Relaxed surfaces of W3B2 (Cmmm)

Miller indices refer to the conventional cell with roughly a = 3.1 Å, b = 11.6 Å, c = 3.2 Å. A slab's termination, or an adsorbate's site, needn't be the most stable one. Unless it was free, the lattice is the bulk crystal's, which may come from another functional.

A (111) slab (12 B and 18 W atoms), relaxed in r2SCAN:
30
Lattice="4.4267 0 0 1.0865 5.9602 0 0 0 26.5087" pbc="T T F"
B 1.12 3.686 7.383
B 4.493 2.303 7.625
W 3.358 4.329 7.688
W 1.127 5.958 7.856
W 2.269 1.716 8.144
B 3.347 3.17 9.575
W 1.119 3.908 9.727
W 3.344 5.537 9.977
W 4.476 1.24 10.275
B 2.256 1.957 10.389
B 1.168 2.754 11.722
W 3.369 3.468 11.856
W 1.173 5.134 12.163
W 2.297 0.832 12.483
B 4.51 1.542 12.595
B 3.419 2.364 13.914
W 1.205 3.074 14.026
W 3.416 4.732 14.345
W 0.133 0.438 14.652
B 2.333 1.152 14.786
B 1.246 1.949 16.119
W 3.453 2.666 16.233
W 1.244 4.329 16.532
W 3.469 5.958 16.781
B 0.155 0.736 16.934
W 1.233 2.19 18.364
W 3.461 3.908 18.653
W 1.23 5.537 18.821
B 3.435 1.603 18.883
B 2.381 0.22 19.126

A (041) slab (12 B and 18 W atoms), relaxed in r2SCAN:
30
Lattice="3.1015 0 0 -1.5507 8.6142 0 0 0 26.2316" pbc="T T F"
B 0 6.284 7.432
B 1.551 5.619 7.651
W 1.551 1.655 7.808
W 0 3.983 7.774
W 1.551 7.93 7.979
B 0 8.606 9.51
W 0 6.27 9.784
W 1.551 3.979 9.893
W 0 1.675 10.008
B 1.551 7.901 10.254
B 1.551 2.338 11.663
W 0 8.605 11.855
W 1.551 6.298 12.044
W 0 3.997 12.223
B 0 1.64 12.41
B 1.551 4.658 13.822
W 1.551 2.301 14.008
W 0 0 14.187
W 0 6.307 14.377
B 0 3.96 14.568
B 1.551 7.011 15.977
W 1.551 4.623 16.223
W 0 2.319 16.338
W 1.551 0.028 16.447
B 0 6.306 16.721
W 1.551 6.982 18.252
W 0 4.643 18.424
W 1.551 2.315 18.458
B 0 0.679 18.58
B 1.551 0.014 18.8

A (010) slab (6 B and 9 W atoms), relaxed in r2SCAN:
15
Lattice="3.1015 0 0 0 3.1585 0 0 0 31.2807" pbc="T T F"
B 0 0 7.547
W 1.551 1.579 8.061
W 0 0 9.789
W 1.551 1.579 11.471
B 0 0 12.194
B 1.551 0 13.22
W 0 1.579 13.953
W 1.551 0 15.64
W 0 1.579 17.328
B 1.551 0 18.061
B 0 0 19.086
W 1.551 1.579 19.809
W 0 0 21.491
W 1.551 1.579 23.22
B 0 0 23.734

A (051) slab (22 B and 33 W atoms), relaxed in r2SCAN:
55
Lattice="3.1015 0 0 0 19.6623 0 0 0 24.9793" pbc="T T F"
W 0 3.258 7.633
W 1.551 1.025 7.892
B 1.551 4.796 7.908
B 1.551 16.648 7.904
B 0 16.006 8.199
W 0 18.339 8.287
W 1.551 14.385 8.468
W 0 12.064 8.732
B 0 8.064 8.818
W 0 5.826 9.201
W 1.551 9.776 9.183
B 1.551 7.478 9.31
B 1.551 19.164 9.74
W 1.551 3.455 9.77
W 0 1.213 10.102
W 1.551 16.869 10.237
B 0 10.59 10.62
W 0 14.592 10.563
B 0 18.535 10.552
W 1.551 12.313 10.928
W 0 8.27 11.162
B 1.551 9.952 11.444
W 1.551 6.027 11.517
B 1.551 2.035 11.675
W 0 3.757 12.047
W 1.551 19.387 12.073
B 0 1.424 12.487
B 0 13.165 12.492
W 0 17.125 12.49
W 0 10.832 12.932
W 1.551 14.864 12.906
B 1.551 12.553 13.304
B 1.551 4.636 13.535
W 1.551 8.561 13.462
W 0 6.318 13.817
W 1.551 2.276 14.051
B 0 3.999 14.359
B 0 15.716 14.427
W 0 19.659 14.416
W 1.551 17.381 14.742
W 0 13.375 14.877
W 1.551 11.134 15.209
B 1.551 15.086 15.24
B 1.551 7.111 15.669
W 1.551 4.813 15.796
W 0 8.763 15.778
W 0 2.525 16.248
B 0 6.524 16.162
W 1.551 0.204 16.511
W 0 15.912 16.692
B 0 18.245 16.78
B 1.551 9.792 17.071
W 1.551 13.564 17.087
B 1.551 17.603 17.076
W 0 11.33 17.346

A (150) slab (12 B and 18 W atoms), relaxed in r2SCAN:
30
Lattice="3.1585 0 0 0 9.7169 0 0 0 24.9125" pbc="T T F"
W 1.579 5.193 7.582
B 0 3.499 7.793
W 0 7.39 7.773
B 0 1.692 7.901
W 1.579 9.695 8.24
W 1.579 2.666 9.249
B 0 1.014 9.597
W 0 4.935 9.657
B 0 8.888 9.679
W 1.579 7.21 10.024
W 1.579 0.202 11.11
B 0 8.25 11.429
W 0 2.461 11.529
B 0 6.421 11.566
W 1.579 4.733 11.957
W 1.579 7.459 12.956
B 0 5.771 13.346
W 0 0.014 13.384
B 0 3.942 13.484
W 1.579 2.273 13.802
W 1.579 4.981 14.889
B 0 3.303 15.234
B 0 1.461 15.315
W 0 7.257 15.255
W 1.579 9.526 15.663
W 1.579 2.497 16.672
B 0 0.783 17.012
W 0 4.802 17.14
B 0 8.693 17.12
W 1.579 6.999 17.33

A (130) slab (24 B and 36 W atoms), relaxed in r2SCAN with the first 24 atoms held:
60
Lattice="6.3171 0 0 0 7.4794 0 0 0 29.3111" pbc="T T F"
B 0 1.731 12.227
B 3.159 1.731 12.227
B 0 7.44 12.801
B 3.159 7.44 12.801
W 1.579 5.908 13.565
W 4.738 5.908 13.565
W 0 3.621 13.728
W 3.159 3.621 13.728
W 1.579 1.334 13.892
W 4.738 1.334 13.892
B 0 7.282 14.656
B 3.159 7.282 14.656
B 0 5.511 15.23
B 3.159 5.511 15.23
W 1.579 3.979 15.993
W 4.738 3.979 15.993
W 0 1.692 16.157
W 3.159 1.692 16.157
W 1.579 6.885 16.321
W 4.738 6.885 16.321
B 0 5.352 17.084
B 3.159 5.352 17.084
B 0 3.582 17.658
B 3.159 3.582 17.658
B 0 5.626 7.655
B 0 3.96 8.004
B 3.159 3.827 8.15
W 1.594 2.351 8.777
W 4.723 2.351 8.777
W 0 7.462 8.771
W 3.159 0.056 8.927
W 1.618 5.233 9.07
W 4.699 5.233 9.07
B 0 3.697 9.8
B 3.159 3.667 9.889
B 0 1.908 10.349
B 3.159 1.893 10.391
W 1.576 0.354 11.104
W 4.742 0.354 11.104
W 3.159 5.547 11.328
W 0 5.563 11.281
W 1.566 3.253 11.492
W 4.751 3.253 11.492
W 1.559 2.057 18.398
W 4.758 2.057 18.398
W 0 7.247 18.612
W 3.159 7.23 18.592
W 1.557 4.96 18.773
W 4.76 4.96 18.773
B 3.159 3.416 19.492
B 0 3.364 19.565
B 3.159 1.594 20.007
B 0 1.592 20.22
W 1.618 0.06 20.77
W 4.699 0.06 20.77
W 0 5.257 21.015
W 3.159 5.267 20.981
W 1.65 2.99 21.074
W 4.667 2.99 21.074
B 3.159 1.429 21.754

A (131) slab (24 B and 36 W atoms), relaxed in r2SCAN:
60
Lattice="6.8323 0 0 1.5125 8.7232 0 0 0 26.2914" pbc="T T F"
W 1.54 8.679 7.605
B 3.777 8.284 7.819
B 4.897 7.001 8.133
B 4.124 2.661 8.203
W 1.931 1.786 8.342
W 2.726 6.326 8.35
B 2.945 3.951 8.467
W 4.288 0.371 8.573
W 5.09 4.735 8.653
W 6.146 2.29 9.227
W 6.917 6.687 9.23
W 1.155 4.231 9.949
B 2.621 0.637 10.096
B 3.361 4.967 10.056
W 1.899 8.609 10.085
B 1.38 1.963 10.474
W 3.63 2.708 10.482
B 2.137 6.32 10.475
W 4.369 7.095 10.453
W 4.691 0.271 11.199
W 5.44 4.654 11.194
B 1.867 2.997 11.922
W 6.471 2.23 12.035
B 2.655 7.335 11.963
W 7.257 6.577 12.056
W 2.128 0.704 12.331
B 7.505 4.295 12.343
W 2.886 5.051 12.307
B 8.263 8.654 12.406
W 4.726 6.979 13.135
W 3.959 2.624 13.156
B 0.422 0.949 13.885
B 1.179 5.308 13.949
W 5.044 0.176 13.96
W 5.799 4.552 13.984
W 1.428 3.026 14.235
B 6.029 2.268 14.329
W 2.214 7.373 14.256
B 6.818 6.607 14.37
W 2.481 0.609 15.092
W 3.245 4.949 15.097
W 4.316 2.508 15.839
B 6.547 3.283 15.816
W 5.055 6.895 15.809
B 7.305 7.64 15.817
B 4.551 0.242 16.195
W 6.786 0.994 16.206
B 5.324 4.636 16.235
W 7.53 5.372 16.342
W 1.767 2.916 17.062
W 2.539 7.313 17.064
W 3.595 4.868 17.638
W 2.884 0.509 17.718
B 5.74 5.652 17.825
W 5.959 3.277 17.942
W 6.753 7.817 17.949
B 4.56 6.943 18.088
B 3.788 2.603 18.159
B 4.908 1.319 18.473
W 0.312 0.924 18.687

A (061) slab (14 B and 21 W atoms), relaxed in r2SCAN:
35
Lattice="3.1015 0 0 -1.5507 11.1394 0 0 0 25.9162" pbc="T T F"
W 0 2.691 7.594
B 1.551 4.252 7.745
W 1.551 0.494 8.062
B 0 7.609 8.397
W 1.551 9.332 8.665
W 0 5.397 8.947
B 1.551 7.052 8.911
W 1.551 3.058 9.699
B 0 10.24 10.051
W 0 0.832 10.242
W 0 7.984 10.721
B 1.551 9.691 10.916
W 1.551 5.765 11.232
B 1.551 1.79 11.712
W 0 3.544 11.918
W 0 10.681 12.368
B 0 1.254 12.587
W 1.551 8.453 12.958
B 1.551 4.512 13.33
W 0 6.224 13.548
W 1.551 2.222 13.998
B 0 3.976 14.204
W 0 0.001 14.685
B 1.551 7.214 15
W 0 8.921 15.195
W 1.551 4.934 15.675
B 0 6.665 15.865
W 0 2.707 16.217
W 1.551 0.369 16.969
B 1.551 9.853 17.005
W 1.551 7.574 17.251
B 0 9.296 17.519
W 0 5.272 17.855
B 0 1.514 18.171
W 1.551 3.074 18.322

A (170) slab (14 B and 21 W atoms), relaxed in r2SCAN:
35
Lattice="3.1585 0 0 0 12.3342 0 0 0 25.0758" pbc="T T F"
B 0 7.146 7.637
W 1.579 8.732 7.566
W 0 10.858 8.146
B 0 2.488 8.831
W 1.579 5.954 8.796
W 1.579 0.755 8.942
B 0 4.246 8.976
W 0 8.177 9.626
B 0 12.089 10.246
W 1.579 3.306 10.327
W 1.579 10.382 10.324
B 0 1.587 10.426
W 0 5.47 11.006
B 0 9.343 11.717
W 1.579 0.57 11.818
W 1.579 7.615 11.832
B 0 11.196 11.874
W 0 2.73 12.538
B 0 6.597 13.201
W 1.579 10.179 13.244
W 1.579 4.889 13.257
B 0 8.451 13.359
W 0 12.323 14.07
W 1.579 2.153 14.748
B 0 3.872 14.65
B 0 5.705 14.83
W 1.579 7.411 14.752
W 0 9.616 15.45
B 0 1.213 16.1
W 1.579 4.704 16.133
B 0 2.971 16.245
W 1.579 11.84 16.28
W 0 6.936 16.929
B 0 10.647 17.438
W 1.579 9.062 17.509

A (151) slab (14 B and 21 W atoms), relaxed in r2SCAN:
35
Lattice="4.4267 0 0 1.0058 8.0565 0 0 0 25.29" pbc="T T F"
W 4.296 5.804 7.591
B 2.095 6.434 7.807
B 3.193 7.803 7.826
W 4.388 3.05 8.002
W 4.384 0.282 8.375
W 2.161 4.302 8.954
W 2.176 1.55 9.277
B 1.042 6.321 9.413
B 4.366 4.824 9.512
W 3.212 6.848 9.963
W 4.388 2.75 10.556
W 0.007 0.032 11.005
B 3.25 4.774 10.989
B 2.174 3.277 11.062
W 1.032 5.314 11.502
W 2.204 1.237 12.179
B 1.089 3.264 12.584
W 3.259 6.537 12.645
B 4.424 1.754 12.706
W 3.309 3.78 13.111
W 1.06 7.76 13.788
B 3.339 1.74 14.228
B 2.263 0.243 14.301
W 1.079 4.985 14.285
W 1.125 2.267 14.734
W 3.307 6.226 15.328
B 1.147 0.193 15.778
B 1.05 6.753 15.877
W 3.337 3.467 16.013
W 3.353 0.715 16.336
W 1.129 4.736 16.915
W 1.125 1.967 17.288
B 3.326 5.27 17.464
B 4.424 6.639 17.483
W 2.223 7.269 17.699

A (152) slab (18 B and 27 W atoms), relaxed in r2SCAN:
45
Lattice="6.8323 0 0 0.0523 6.9606 0 0 0 24.924" pbc="T T F"
W 1.184 0.76 7.642
B 0.186 5.651 7.683
B 5.893 6.958 7.721
W 2.879 2.915 7.793
W 4.794 4.979 8.062
B 6.159 1.487 8.557
B 5.025 2.818 8.599
W 0.38 3.556 8.618
W 2.211 5.583 8.827
W 4.018 0.747 9.029
W 6.527 6.299 9.881
W 1.435 1.405 10.048
B 5.533 4.19 10.025
B 4.284 5.601 10.098
W 3.294 3.484 10.274
W 5.751 2.105 10.971
B 4.749 0.033 11.189
B 3.531 1.403 11.253
W 0.769 4.176 11.252
W 2.58 6.267 11.523
W 5.061 4.873 12.18
B 4.061 2.785 12.427
W 0 0 12.462
B 2.824 4.175 12.497
W 1.824 2.087 12.744
W 4.304 0.694 13.401
W 6.116 2.785 13.672
B 3.353 5.557 13.671
B 2.135 6.928 13.735
W 1.133 4.855 13.953
W 3.591 3.476 14.65
B 2.601 1.36 14.826
B 1.352 2.77 14.899
W 5.45 5.555 14.876
W 0.358 0.662 15.043
W 2.866 6.214 15.895
W 4.673 1.377 16.097
W 6.505 3.404 16.306
B 1.86 4.142 16.325
B 0.726 5.474 16.367
W 2.091 1.981 16.862
W 4.006 4.046 17.131
B 0.992 0.002 17.203
B 6.698 1.309 17.241
W 5.7 6.2 17.282
